Relaxed structures from a DFT study of a Si vacancy near the interface of HfO2 on Si(001)

They can include metastable forms and reference structures, such as a clean host or a free molecule. Learned potentials proposed many of the starting structures, and made any amorphous part.

A periodic cell (H4Hf39O90Si103, charge +1, net moment 1 μB), relaxed in r2SCAN:
236
Lattice="10.8885 0 0 0 10.8885 0 -0.3885 -0.5417 31.6355" pbc="T T T"
O 1.354 9.367 0.168
O 1.209 4.168 0.313
Si 7.656 8.4 0.399
Si 0.173 10.484 0.403
Si 5.389 10.736 0.45
Si 2.417 3.083 0.557
Si 7.466 3.187 0.747
Si 5.848 4.979 0.726
Si 10.874 5.203 0.662
Si 2.412 8.233 0.694
Si 1.242 1.322 1.685
Si 9.346 9.489 1.714
Si 6.559 1.355 1.872
Si 9.314 4.038 1.943
Si 4 4.111 1.942
Si 6.709 6.803 1.902
Si 3.946 9.517 1.886
Si 1.151 6.769 1.978
Si 8.035 -0.006 3.129
Si 2.564 0.03 3.181
Si 10.738 2.613 3.154
Si 5.295 8.135 3.232
Si 10.644 8.171 3.224
Si 5.241 2.672 3.31
Si 2.598 5.452 3.27
Si 8.064 5.487 3.308
Si 1.204 4.026 4.532
Si 6.679 9.525 4.533
Si 1.173 9.551 4.546
Si 3.882 1.33 4.639
Si 9.374 1.319 4.562
Si 6.654 4.08 4.605
Si 3.921 6.814 4.623
Si 9.398 6.814 4.669
Si 5.301 -0.032 5.92
Si 8.036 2.694 5.941
Si 10.778 5.403 5.938
Si 2.534 8.177 5.924
Si 10.708 -0.006 5.961
Si 2.529 2.712 5.964
Si 5.272 5.433 5.962
Si 7.998 8.179 5.951
Si 6.649 1.337 7.294
Si 1.182 1.382 7.344
Si 3.897 4.062 7.328
Si 9.414 4.072 7.316
Si 1.213 6.774 7.317
Si 6.637 6.809 7.29
Si 3.92 9.508 7.272
Si 9.358 9.514 7.325
Si 2.551 -0.031 8.617
Si 8.004 5.43 8.609
Si 5.264 8.15 8.639
Si 7.989 -0.024 8.676
Si 5.28 2.696 8.654
Si 10.709 2.709 8.743
Si 2.602 5.47 8.69
Si 10.719 8.132 8.658
Si 9.351 1.342 10.036
Si 3.855 1.353 9.979
Si 6.658 4.082 9.976
Si 9.381 6.724 9.994
Si 3.952 6.795 10.04
Si 1.211 9.5 9.989
Si 6.599 9.496 10.01
Si 10.743 -0.028 11.34
Si 7.998 2.737 11.348
Si 5.203 -0.031 11.394
Si 2.49 2.674 11.376
Si 10.737 5.334 11.353
Si 5.301 5.395 11.368
Si 2.558 8.146 11.358
Si 7.944 8.068 11.365
Si 6.565 1.418 12.626
Si 9.344 9.471 12.584
Si 3.894 4.038 12.678
Si 1.251 6.707 12.668
Si 1.162 1.326 12.777
Si 9.375 4.034 12.767
Si 6.617 6.715 12.803
Si 3.866 9.477 12.786
Si 7.975 0.028 13.816
Si 10.668 8.088 13.923
Si 5.233 2.675 14.112
Si 2.636 5.399 14.097
Si 5.208 8.074 14.14
Si 2.527 -0.041 14.182
Si -0.145 2.713 14.176
Si 7.993 5.358 14.193
Si 6.663 9.581 15.15
Si 9.221 1.309 15.308
Si 9.456 6.744 15.408
Si 1.093 9.386 15.39
Si 1.295 4.08 15.511
Si 3.937 1.292 15.551
Si 6.566 4.011 15.576
Si 3.91 6.717 15.635
Si 8.092 8.328 16.434
Si 10.309 10.577 16.551
Si 5.53 -0.031 16.748
Si 0.33 5.856 16.724
Si 1.974 7.615 16.653
Si 7.651 2.284 16.78
Si 2.892 2.948 16.888
Si 5.128 5.194 17.1
O 9.161 9.466 17.186
O 6.608 1.098 17.315
O 6.957 7.631 17.319
O 4.016 4.005 17.539
O 4.977 9.878 17.95
O 10.589 0.392 18.009
H 8.334 2.852 17.968
H 2.159 8.071 18.047
O -0.021 5.4 18.228
O 2.331 2.298 18.271
O 5.718 5.738 18.524
Hf 5.961 7.981 19.044
Hf 9.22 10.213 19.309
O 7.708 8.963 19.395
Hf 0.987 1.381 19.468
O 1.659 10.275 19.541
O 3.894 7.869 19.572
Hf 3.662 9.983 19.71
O 10.561 2.82 19.775
O 8.568 6.13 19.841
O 8.075 0.883 19.87
O 4.325 1.042 19.928
O 5.969 2.998 20.026
Hf 10.104 4.84 19.977
Hf 3.94 3.15 20.231
O 10.104 8.725 20.301
O 2.474 4.538 20.486
Hf 6.823 4.934 20.452
O 5.482 9.699 20.61
O 8.499 3.759 20.667
O 6.509 7.106 20.743
O 10.475 0.36 20.78
Hf 6.241 0.866 20.773
O 2.081 1.952 21.069
O 4.808 5.04 21.058
Hf 3.326 6.598 21.14
Hf 8.376 7.835 21.172
Hf 9.199 1.989 21.386
O 0.339 5.265 21.545
Hf 0.848 9.563 21.482
O 1.513 7.631 21.58
O 2.942 10.053 21.637
O 7.615 9.889 21.878
O 7.297 1.921 22.179
O 4.048 2.858 22.253
Hf 1.651 3.797 22.291
O 4.412 7.654 22.326
O 9.131 6.339 22.413
O 6.896 4.933 22.497
O 5.234 0.444 22.641
O -0.231 2.81 22.556
Hf 3.189 0.849 22.754
O 10.176 8.727 22.848
Hf 5.689 9.098 22.756
O 3.029 5.42 22.936
Hf 0.153 6.755 23.004
Hf 5.015 4.518 23.233
O 7.41 7.957 23.242
O 1.067 -0.257 23.266
O 9.215 0.761 23.394
O 2.03 2.247 23.684
Hf 8.614 9.748 23.717
Hf 7.831 6.003 24.02
Hf 0.201 1.468 24.096
Hf 6.781 1.482 24.096
O 0.856 5.03 24.061
O 1.631 7.72 24.349
O 6.001 3.247 24.409
O 6.671 10.348 24.436
O 3.296 -0.265 24.499
O 5.721 5.989 24.515
O 9.928 6.65 24.84
O 4.964 8.583 24.755
Hf 2.614 5.981 24.951
O 3.663 4.228 25.095
O 8.542 4.415 25.212
Hf 1.655 9.567 25.272
O 0.244 2.851 25.547
O 5.121 1.334 25.585
O 8.871 9.611 25.704
O 0.725 0.391 25.803
O 7.996 1.51 25.763
Hf 10.509 4.794 25.77
O 7.645 7.039 25.845
Hf 4.79 10.27 25.894
Hf 5.669 7.249 26.103
Hf 4.374 2.985 26.419
O 1.404 5.643 26.545
O 3.653 6.822 26.494
Hf 9.405 7.765 26.574
O 0.352 8.694 26.746
Hf 7.789 3.289 26.845
O 3.06 9.474 26.791
O 5.928 4.189 26.9
O 6.233 9.199 27.049
Hf 8.011 -0.131 27.306
Hf 0.477 1.821 27.37
O 2.501 2.691 27.354
O 9.767 3.375 27.362
O 9.889 5.984 27.513
O 4.492 0.329 27.939
O 9.821 0.486 27.872
O 7.094 1.704 28.011
Hf 2.309 6.655 28.114
O 6.111 6.737 28.123
O 8.891 8.89 28.22
O 1.433 0.213 28.561
O 7.819 4.327 28.745
O 3.662 5.294 28.695
Hf -0.07 9.714 28.695
O 4.727 2.955 28.774
Hf 3.126 9.921 28.797
Hf 5.847 4.891 28.883
Hf 10.074 4.618 29.025
O 1.652 8.452 29.007
O 0.521 2.969 29.105
O 6.947 -0.434 29.188
Hf 2.497 3.621 29.165
O 1.185 5.361 29.188
Hf 6.395 8.486 29.177
Hf 5.634 1.167 29.277
O 4.421 8.492 29.292
O 7.507 7.375 30.512
O 10.208 10.232 30.526
O 4.468 0.016 30.687
O 2.779 2.441 30.758
O 5.371 4.868 30.808
H 7.302 2.296 30.912
O 9.772 5.113 30.928
H 2.675 7.002 31.181
O 6.121 9.048 31.622

A periodic cell (H4Hf39O90Si103, charge +1, net moment 1 μB), relaxed in r2SCAN:
236
Lattice="10.8885 0 0 0 10.8885 0 -0.3885 -0.5417 31.6355" pbc="T T T"
O 6.547 9.618 0.019
O 1.388 9.385 0.166
O 1.205 4.155 0.307
Si 7.68 8.414 0.4
Si 0.196 10.49 0.4
Si 5.438 10.773 0.478
Si 2.426 3.085 0.552
Si 5.878 4.986 0.728
Si -0.003 5.207 0.653
Si 2.451 8.259 0.696
Si 7.499 3.197 0.763
Si 1.26 1.327 1.694
Si 9.375 9.491 1.716
Si 6.596 1.375 1.906
Si 4.013 4.122 1.924
Si 6.742 6.814 1.91
Si 3.978 9.551 1.899
Si 9.335 4.052 1.963
Si 1.184 6.771 1.952
Si 8.068 -0.002 3.139
Si 2.584 0.049 3.203
Si 10.758 2.617 3.163
Si 5.323 8.151 3.232
Si 10.681 8.162 3.21
Si 5.247 2.697 3.308
Si 2.621 5.461 3.263
Si 8.086 5.495 3.335
Si 1.23 4.034 4.53
Si 1.189 9.539 4.536
Si 6.706 9.536 4.539
Si 9.394 1.319 4.567
Si 6.648 4.085 4.61
Si 3.947 6.828 4.611
Si 3.906 1.369 4.663
Si 9.444 6.831 4.684
Si 5.319 -0.016 5.924
Si 10.738 -0.026 5.943
Si 8.031 2.705 5.924
Si 2.575 8.181 5.934
Si 2.533 2.754 6.009
Si -0.07 5.385 5.969
Si 5.281 5.466 5.984
Si 8.029 8.185 5.957
Si 1.188 1.342 7.308
Si 6.656 1.352 7.292
Si 9.391 4.058 7.285
Si 1.256 6.803 7.31
Si 6.676 6.82 7.298
Si 3.946 9.529 7.277
Si 9.389 9.513 7.32
Si 3.924 4.12 7.353
Si 2.572 -0.018 8.625
Si 8.032 5.433 8.618
Si 5.273 8.142 8.629
Si 7.996 -0.029 8.701
Si 5.272 2.718 8.702
Si 10.713 2.688 8.654
Si 10.754 8.114 8.704
Si 3.918 6.75 9.91
Si 3.895 1.32 10.021
Si 9.365 1.344 10.025
Si 1.154 3.994 10.041
Si 6.684 4.088 9.987
Si 9.365 6.75 10.034
Si 1.231 9.515 9.999
Si 6.606 9.484 10.03
Si -0.129 -0.01 11.345
Si 5.261 5.388 11.321
Si 2.562 8.095 11.31
Si 5.231 -0.048 11.383
Si 2.547 2.674 11.392
Si 8.025 2.742 11.355
Si 10.739 5.4 11.395
Si 7.945 8.081 11.362
Si 6.582 1.419 12.627
Si 9.355 9.486 12.585
Si 3.934 4.031 12.714
Si 1.25 6.756 12.715
Si 1.191 1.316 12.794
Si 9.371 4.048 12.791
Si 6.596 6.722 12.777
Si 3.883 9.449 12.759
Si 7.986 0.034 13.81
Si 10.691 8.136 13.948
Si 5.268 2.689 14.125
Si 2.645 5.404 14.093
Si 5.21 8.068 14.134
Si 2.539 -0.059 14.173
Si -0.128 2.716 14.169
Si 7.978 5.358 14.184
Si 6.673 9.581 15.143
Si 9.235 1.312 15.3
Si 9.455 6.757 15.39
Si 1.114 9.405 15.424
Si 3.956 1.287 15.544
Si 1.307 4.081 15.509
Si 6.588 4.013 15.6
Si 3.914 6.713 15.638
Si 8.101 8.329 16.427
Si 10.319 10.588 16.553
Si 5.542 -0.028 16.741
Si 0.322 5.851 16.705
Si 1.97 7.604 16.656
Si 7.674 2.282 16.785
Si 2.901 2.943 16.88
Si 5.133 5.19 17.1
O 9.171 9.471 17.185
O 6.628 1.094 17.312
O 6.966 7.636 17.318
O 4.022 4 17.547
O 4.985 9.88 17.947
O 10.577 0.413 18.012
H 8.369 2.827 17.976
H 2.149 8.032 18.061
O -0.038 5.399 18.21
O 2.335 2.298 18.267
O 5.719 5.744 18.525
Hf 5.959 7.988 19.031
Hf 9.215 10.219 19.299
O 7.702 8.974 19.394
Hf 0.982 1.386 19.458
O 1.654 10.279 19.531
O 3.891 7.875 19.565
Hf 3.658 9.987 19.697
O 10.561 2.827 19.775
O 8.562 6.141 19.836
O 8.071 0.887 19.868
O 4.318 1.047 19.922
O 5.962 3.004 20.015
Hf 10.097 4.847 19.961
Hf 3.933 3.155 20.209
O 10.099 8.73 20.293
Hf 6.814 4.943 20.437
O 2.466 4.542 20.475
O 8.49 3.766 20.649
O 5.472 9.707 20.607
O 6.502 7.118 20.739
O 10.471 0.366 20.776
Hf 6.235 0.873 20.763
O 4.8 5.046 21.047
O 2.076 1.957 21.062
Hf 3.319 6.601 21.126
Hf 8.37 7.839 21.162
Hf 9.193 1.998 21.373
O 0.331 5.269 21.533
Hf 0.841 9.566 21.469
O 1.504 7.635 21.571
O 2.933 10.062 21.627
O 7.601 9.897 21.878
O 7.291 1.933 22.167
O 4.045 2.862 22.238
Hf 1.643 3.799 22.275
O 4.401 7.657 22.317
O 9.121 6.342 22.407
O 6.887 4.94 22.485
O 5.232 0.453 22.635
O -0.24 2.814 22.551
Hf 3.188 0.859 22.737
Hf 5.68 9.099 22.742
O 10.163 8.729 22.838
O 3.021 5.42 22.925
Hf 0.143 6.757 22.992
Hf 5.009 4.518 23.219
O 7.401 7.961 23.239
O 1.054 -0.266 23.265
O 9.203 0.766 23.389
O 2.023 2.247 23.672
Hf 8.604 9.75 23.707
O 0.846 5.032 24.049
Hf 7.817 6.007 24.009
Hf 0.193 1.469 24.083
Hf 6.776 1.489 24.079
O 1.622 7.717 24.339
O 6.007 3.255 24.398
O 6.654 10.354 24.439
O 3.29 -0.262 24.485
O 5.706 5.991 24.506
O 4.954 8.579 24.744
O 9.917 6.653 24.831
Hf 2.605 5.976 24.936
O 3.653 4.222 25.083
O 8.531 4.417 25.197
Hf 1.645 9.57 25.244
O 0.233 2.85 25.535
O 5.11 1.345 25.569
O 8.857 9.611 25.696
O 0.719 0.393 25.793
O 7.988 1.514 25.752
Hf 10.495 4.793 25.755
O 7.631 7.032 25.845
Hf 4.796 10.275 25.867
Hf 5.654 7.248 26.096
Hf 4.359 2.985 26.413
O 1.392 5.628 26.531
O 3.64 6.81 26.491
Hf 9.394 7.765 26.562
O 0.341 8.699 26.73
Hf 7.77 3.296 26.827
O 3.061 9.46 26.763
O 5.909 4.198 26.892
O 6.222 9.2 27.041
Hf 8.001 -0.12 27.29
O 2.487 2.691 27.346
O 9.749 3.373 27.349
Hf 0.463 1.822 27.356
O 9.883 5.984 27.504
O 4.479 0.336 27.923
O 9.813 0.484 27.865
O 7.088 1.716 28
Hf 2.279 6.636 28.097
O 6.082 6.747 28.126
O 8.882 8.887 28.213
O 1.424 0.208 28.547
O 7.806 4.339 28.731
O 3.643 5.297 28.706
Hf -0.084 9.711 28.682
Hf 3.108 9.909 28.739
O 4.713 2.962 28.769
Hf 5.831 4.896 28.875
Hf 10.051 4.612 29.013
O 1.645 8.439 28.983
O 0.503 2.963 29.095
O 6.949 -0.423 29.169
Hf 2.479 3.615 29.158
O 1.164 5.352 29.184
Hf 6.404 8.5 29.168
Hf 5.622 1.17 29.262
O 4.44 8.555 29.333
O 7.516 7.394 30.511
O 10.219 10.227 30.525
O 4.543 0.092 30.739
O 2.769 2.433 30.746
O 5.397 4.876 30.812
H 7.344 2.296 30.935
O 9.763 5.099 30.925
H 2.733 7.043 31.185

A periodic cell (H4Hf39O90Si103, charge +2), relaxed in r2SCAN:
236
Lattice="10.8885 0 0 0 10.8885 0 -0.3885 -0.5417 31.6355" pbc="T T T"
O 6.577 9.642 0.06
O 1.4 9.392 0.164
O 1.204 4.151 0.326
Si 7.688 8.422 0.403
Si 0.201 10.489 0.392
Si 5.476 10.802 0.508
Si 2.428 3.082 0.55
Si -0.002 5.211 0.649
Si 5.889 4.977 0.724
Si 2.465 8.265 0.685
Si 7.516 3.195 0.769
Si 1.262 1.324 1.693
Si 9.387 9.491 1.719
Si 6.626 1.387 1.939
Si 4.024 4.115 1.921
Si 1.194 6.778 1.942
Si 6.742 6.815 1.905
Si 3.992 9.559 1.891
Si 9.34 4.059 1.971
Si 2.591 0.044 3.194
Si 8.088 -0.004 3.153
Si 10.763 2.618 3.158
Si 2.628 5.461 3.249
Si 5.327 8.152 3.226
Si 10.69 8.163 3.206
Si 5.255 2.7 3.317
Si 8.083 5.5 3.333
Si 1.236 4.036 4.515
Si 1.193 9.541 4.533
Si 6.71 9.534 4.537
Si 9.408 1.323 4.571
Si 6.654 4.086 4.616
Si 3.948 6.826 4.603
Si 3.915 1.357 4.655
Si 9.437 6.841 4.675
Si 5.324 -0.023 5.926
Si 10.746 -0.023 5.945
Si 8.038 2.702 5.925
Si 10.807 5.379 5.943
Si 2.58 8.181 5.927
Si 2.534 2.742 5.985
Si 5.284 5.472 5.98
Si 8.027 8.188 5.96
Si 1.203 1.341 7.304
Si 6.666 1.347 7.287
Si 3.952 4.069 7.313
Si 9.39 4.069 7.28
Si 1.202 6.827 7.265
Si 6.674 6.817 7.301
Si 3.943 9.525 7.279
Si 9.388 9.522 7.314
Si 2.579 -0.014 8.628
Si 10.745 2.718 8.636
Si 8.037 5.439 8.621
Si 5.256 8.125 8.628
Si 8.007 -0.022 8.696
Si 5.289 2.711 8.696
Si 10.747 8.128 8.697
Si 3.911 1.318 10.016
Si 9.384 1.363 10.027
Si 6.691 4.091 9.984
Si 3.944 6.771 10.023
Si 9.361 6.767 10.03
Si 1.233 9.523 9.995
Si 6.605 9.484 10.029
Si 1.143 3.986 10.118
Si -0.121 0 11.344
Si 2.546 8.119 11.341
Si 5.242 -0.043 11.384
Si 2.592 2.683 11.405
Si 8.036 2.751 11.351
Si 5.288 5.375 11.353
Si 10.747 5.45 11.408
Si 7.947 8.094 11.367
Si 6.595 1.425 12.626
Si 9.36 9.498 12.589
Si 3.953 4.039 12.748
Si 1.191 1.326 12.796
Si 9.386 4.048 12.787
Si 6.614 6.739 12.795
Si 1.255 6.775 12.751
Si 3.901 9.461 12.769
Si 7.992 0.044 13.813
Si 10.688 8.153 13.963
Si 5.286 2.688 14.136
Si 2.655 5.413 14.111
Si 5.215 8.075 14.145
Si 2.549 -0.045 14.173
Si -0.117 2.728 14.173
Si 7.997 5.369 14.187
Si 6.679 9.59 15.144
Si 9.242 1.322 15.3
Si 9.459 6.769 15.403
Si 1.119 9.421 15.427
Si 3.964 1.293 15.542
Si 1.311 4.09 15.515
Si 6.606 4.021 15.599
Si 3.922 6.726 15.648
Si 8.097 8.336 16.436
Si 10.321 10.597 16.556
Si 5.543 -0.022 16.744
Si 0.327 5.863 16.713
Si 1.975 7.62 16.659
Si 7.682 2.29 16.794
Si 2.902 2.946 16.878
Si 5.139 5.2 17.1
O 9.174 9.476 17.177
O 6.635 1.099 17.302
O 6.952 7.643 17.31
O 4.027 4.006 17.515
O 4.98 9.886 17.938
O 10.574 0.423 18.008
H 8.381 2.826 17.985
H 2.155 8.051 18.062
O -0.029 5.405 18.211
O 2.337 2.293 18.255
O 5.719 5.744 18.523
Hf 5.956 7.989 19.043
Hf 9.218 10.221 19.3
O 7.705 8.972 19.385
Hf 0.985 1.389 19.462
O 1.649 10.277 19.52
O 3.887 7.869 19.556
Hf 3.651 9.984 19.695
O 10.561 2.828 19.767
O 8.559 6.138 19.825
O 8.071 0.886 19.861
O 4.324 1.039 19.919
O 5.967 3.004 20.003
Hf 10.094 4.846 19.963
Hf 3.944 3.147 20.228
O 10.101 8.727 20.283
Hf 6.816 4.937 20.442
O 2.469 4.532 20.472
O 5.471 9.692 20.594
O 8.493 3.764 20.653
O 6.504 7.115 20.742
O 10.472 0.365 20.771
Hf 6.238 0.854 20.763
O 4.801 5.039 21.048
O 2.081 1.952 21.06
Hf 3.312 6.592 21.122
Hf 8.376 7.836 21.16
Hf 9.189 1.994 21.373
O 0.332 5.266 21.527
Hf 0.838 9.559 21.463
O 1.501 7.629 21.565
O 2.929 10.056 21.619
O 7.595 9.897 21.87
O 7.284 1.926 22.161
O 4.056 2.848 22.245
Hf 1.637 3.795 22.274
O 4.394 7.65 22.308
O 9.117 6.333 22.397
O -0.242 2.81 22.545
O 6.886 4.931 22.485
O 5.229 0.434 22.629
Hf 3.187 0.849 22.738
Hf 5.677 9.085 22.738
O 10.153 8.722 22.826
O 3.019 5.411 22.92
Hf 0.137 6.751 22.987
Hf 5.009 4.511 23.223
O 7.402 7.96 23.236
O 1.048 -0.278 23.26
O 9.2 0.762 23.378
O 2.019 2.24 23.666
Hf 8.599 9.748 23.703
O 0.839 5.024 24.041
Hf 7.812 6.004 24.005
Hf 0.189 1.462 24.078
Hf 6.769 1.486 24.074
O 1.613 7.706 24.332
O 6.017 3.257 24.406
O 6.648 10.35 24.442
O 3.282 -0.273 24.478
O 5.7 5.989 24.499
O 4.951 8.569 24.734
O 9.907 6.648 24.823
Hf 2.599 5.965 24.93
O 3.649 4.212 25.076
O 8.524 4.413 25.186
Hf 1.632 9.561 25.229
O 0.224 2.843 25.529
O 5.097 1.341 25.552
O 7.985 1.51 25.742
Hf 10.484 4.782 25.746
O 8.853 9.604 25.689
O 0.711 0.385 25.787
O 7.62 7.021 25.848
Hf 4.799 10.269 25.851
Hf 5.642 7.24 26.094
Hf 4.348 2.976 26.41
O 1.382 5.609 26.52
O 3.628 6.796 26.488
Hf 9.385 7.757 26.555
O 0.333 8.692 26.724
O 3.059 9.434 26.739
Hf 7.754 3.296 26.813
O 5.892 4.201 26.887
O 6.21 9.193 27.034
Hf 7.994 -0.118 27.277
Hf 0.451 1.815 27.348
O 2.472 2.684 27.339
O 9.734 3.365 27.34
O 9.877 5.976 27.497
O 4.462 0.332 27.911
O 9.804 0.474 27.86
O 7.079 1.719 27.984
Hf 2.251 6.615 28.085
O 6.054 6.751 28.131
O 8.872 8.877 28.207
O 1.413 0.197 28.538
O 7.792 4.34 28.722
O 3.624 5.293 28.712
Hf -0.099 9.7 28.673
Hf 3.086 9.89 28.692
O 4.697 2.96 28.761
Hf 5.815 4.893 28.867
Hf 10.031 4.6 29.004
O 1.637 8.42 28.97
O 0.488 2.951 29.091
O 6.95 -0.419 29.152
Hf 5.611 1.166 29.247
Hf 2.465 3.605 29.151
O 1.145 5.337 29.182
Hf 6.407 8.506 29.157
O 4.455 8.617 29.377
O 7.511 7.403 30.514
O 10.213 10.217 30.523
O 2.756 2.428 30.743
O 4.615 0.169 30.797
O 5.397 4.863 30.812
O 9.754 5.085 30.925
H 7.376 2.282 30.951
H 2.744 7.045 31.177

A periodic cell (H4Hf39O90Si103, charge +2), relaxed in HSE06:
236
Lattice="10.8885 0 0 0 10.8885 0 -0.3885 -0.5417 31.6355" pbc="T T T"
O 1.437 9.43 0.189
O 6.607 9.69 0.173
O 1.226 4.176 0.365
Si 7.7 8.459 0.441
Si 0.224 10.509 0.406
Si 2.439 3.099 0.583
Si 5.529 10.864 0.585
Si 0.018 5.235 0.666
Si 2.499 8.312 0.729
Si 7.547 3.227 0.83
Si 5.916 4.993 0.75
Si 1.269 1.349 1.718
Si 9.415 9.513 1.741
Si 4.046 4.133 1.939
Si 6.759 6.84 1.926
Si 4.015 9.615 1.932
Si 6.667 1.431 2.017
Si 9.369 4.1 2.01
Si 1.216 6.808 1.955
Si 8.125 0.015 3.187
Si 2.602 0.088 3.231
Si 10.781 2.644 3.186
Si 5.344 8.183 3.245
Si 10.713 8.186 3.226
Si 2.649 5.487 3.26
Si 5.27 2.737 3.358
Si 8.101 5.533 3.362
Si 1.262 4.061 4.531
Si 1.206 9.572 4.548
Si 9.43 1.349 4.6
Si 6.671 4.121 4.641
Si 3.967 6.852 4.613
Si 6.731 9.558 4.554
Si 3.926 1.4 4.693
Si 9.459 6.873 4.7
Si 5.339 0.001 5.934
Si 8.046 2.722 5.937
Si 2.601 8.216 5.925
Si 10.763 0 5.964
Si 2.55 2.791 6.026
Si -0.063 5.393 5.955
Si 5.303 5.507 5.994
Si 8.045 8.215 5.975
Si 1.223 1.359 7.317
Si 6.671 1.37 7.298
Si 9.396 4.09 7.287
Si 6.691 6.846 7.31
Si 1.202 6.881 7.251
Si 3.961 9.545 7.284
Si 9.398 9.547 7.329
Si 3.97 4.135 7.356
Si 2.587 -0.008 8.632
Si 10.719 2.701 8.628
Si 8.036 5.449 8.623
Si 5.258 8.133 8.63
Si 7.997 -0.015 8.701
Si 5.295 2.727 8.705
Si 10.748 8.146 8.709
Si 3.907 6.722 9.933
Si 3.917 1.322 10.012
Si 9.372 1.355 10.037
Si 6.698 4.097 9.988
Si 9.358 6.774 10.026
Si 1.241 9.529 9.997
Si 6.599 9.487 10.028
Si 1.036 3.886 10.221
Si -0.125 -0.006 11.341
Si 5.273 5.381 11.324
Si 2.554 8.096 11.304
Si 5.239 -0.043 11.382
Si 2.601 2.659 11.422
Si 8.03 2.75 11.353
Si 10.721 5.464 11.429
Si 7.941 8.095 11.358
Si 6.587 1.424 12.62
Si 9.351 9.496 12.579
Si 3.952 4.046 12.733
Si 1.26 6.78 12.739
Si 3.89 9.446 12.744
Si 1.177 1.314 12.799
Si 9.369 4.041 12.796
Si 6.596 6.736 12.77
Si 7.984 0.04 13.8
Si 10.681 8.149 13.944
Si 5.277 2.688 14.118
Si 2.645 5.409 14.092
Si 5.207 8.071 14.124
Si 2.543 -0.063 14.156
Si -0.126 2.722 14.169
Si 7.976 5.371 14.171
Si 6.666 9.588 15.128
Si 9.232 1.314 15.287
Si 9.446 6.768 15.38
Si 1.107 9.413 15.409
Si 3.953 1.29 15.517
Si 1.303 4.089 15.495
Si 6.59 4.021 15.58
Si 3.913 6.717 15.621
Si 8.085 8.336 16.417
Si 10.308 10.586 16.542
Si 1.964 7.605 16.627
Si 5.527 -0.023 16.722
Si 0.31 5.855 16.687
Si 7.666 2.286 16.761
Si 2.89 2.939 16.852
Si 5.124 5.193 17.078
O 9.161 9.47 17.161
O 6.615 1.103 17.265
O 6.942 7.653 17.296
O 4.013 4 17.483
O 4.963 9.899 17.923
O 10.566 0.404 17.995
H 8.359 2.819 17.956
H 2.159 8.03 18.028
O 2.315 2.28 18.217
O -0.056 5.397 18.18
O 5.704 5.739 18.497
Hf 5.951 7.983 19.032
Hf 9.21 10.209 19.29
Hf 0.981 1.38 19.442
O 7.705 8.953 19.383
O 3.881 7.872 19.546
O 1.647 10.275 19.509
Hf 3.65 9.983 19.69
O 10.555 2.817 19.755
O 8.556 6.123 19.831
O 8.063 0.867 19.86
O 4.314 1.039 19.929
Hf 10.088 4.833 19.941
O 5.957 2.993 20.019
Hf 3.937 3.147 20.237
O 10.09 8.724 20.283
Hf 6.812 4.928 20.446
O 2.466 4.535 20.473
O 8.489 3.752 20.634
O 5.469 9.692 20.581
O 6.499 7.099 20.722
O 10.469 0.358 20.751
Hf 6.229 0.853 20.763
O 2.077 1.96 21.039
O 4.795 5.032 21.046
Hf 3.307 6.589 21.117
Hf 8.366 7.824 21.153
Hf 9.186 1.985 21.357
O 0.316 5.256 21.515
Hf 0.827 9.55 21.452
O 1.491 7.621 21.559
O 2.914 10.056 21.607
O 7.584 9.876 21.872
O 7.29 1.907 22.162
O 4.039 2.847 22.245
Hf 1.624 3.79 22.266
O 4.39 7.649 22.295
O 9.107 6.331 22.401
O -0.25 2.796 22.534
O 6.878 4.923 22.484
O 5.221 0.431 22.622
Hf 3.176 0.844 22.724
Hf 5.671 9.078 22.733
O 10.148 8.714 22.821
O 3.012 5.411 22.914
Hf 0.126 6.742 22.98
Hf 4.999 4.508 23.22
O 7.393 7.948 23.231
O 1.044 -0.288 23.253
O 9.203 0.742 23.376
O 2.005 2.23 23.647
Hf 8.589 9.734 23.697
O 0.832 5.018 24.033
Hf 7.806 5.994 24.008
Hf 0.182 1.453 24.068
Hf 6.756 1.479 24.075
O 1.6 7.693 24.327
O 5.991 3.241 24.396
O 6.637 10.343 24.43
O 3.281 -0.28 24.465
O 5.701 5.976 24.499
O 4.952 8.554 24.728
O 9.897 6.629 24.821
Hf 2.585 5.954 24.921
O 3.644 4.209 25.069
O 8.516 4.401 25.194
Hf 1.623 9.556 25.207
O 0.212 2.829 25.523
O 5.096 1.33 25.566
O 7.967 1.499 25.744
Hf 10.474 4.768 25.744
O 8.834 9.586 25.684
O 0.713 0.381 25.773
Hf 4.797 10.255 25.835
O 7.614 7.008 25.851
Hf 5.636 7.226 26.094
Hf 4.342 2.972 26.404
O 1.376 5.59 26.51
O 3.619 6.775 26.484
Hf 9.385 7.745 26.547
O 0.319 8.698 26.707
O 3.058 9.414 26.706
Hf 7.756 3.284 26.829
O 5.891 4.176 26.896
O 6.191 9.169 27.027
Hf 8.001 -0.125 27.275
Hf 0.455 1.803 27.339
O 2.473 2.67 27.341
O 9.741 3.36 27.34
O 9.883 5.965 27.497
O 4.456 0.307 27.92
O 9.812 0.458 27.855
O 7.101 1.708 28.002
Hf 2.242 6.574 28.076
O 6.026 6.736 28.141
O 8.88 8.867 28.201
O 1.414 0.171 28.526
Hf 3.069 9.859 28.643
O 7.791 4.334 28.721
O 3.62 5.264 28.718
Hf -0.106 9.687 28.674
O 4.697 2.938 28.765
Hf 5.803 4.869 28.879
O 1.636 8.383 28.939
Hf 10.033 4.586 29.009
O 6.955 -0.439 29.129
O 0.487 2.93 29.085
Hf 6.396 8.497 29.145
Hf 5.618 1.142 29.246
Hf 2.461 3.577 29.163
O 1.147 5.304 29.179
O 4.465 8.672 29.421
O 7.485 7.454 30.546
O 10.24 10.212 30.533
O 2.744 2.428 30.77
O 5.425 4.841 30.828
O 4.728 0.259 30.882
O 9.781 5.079 30.931
H 7.425 2.298 31.025
H 2.788 7.094 31.227
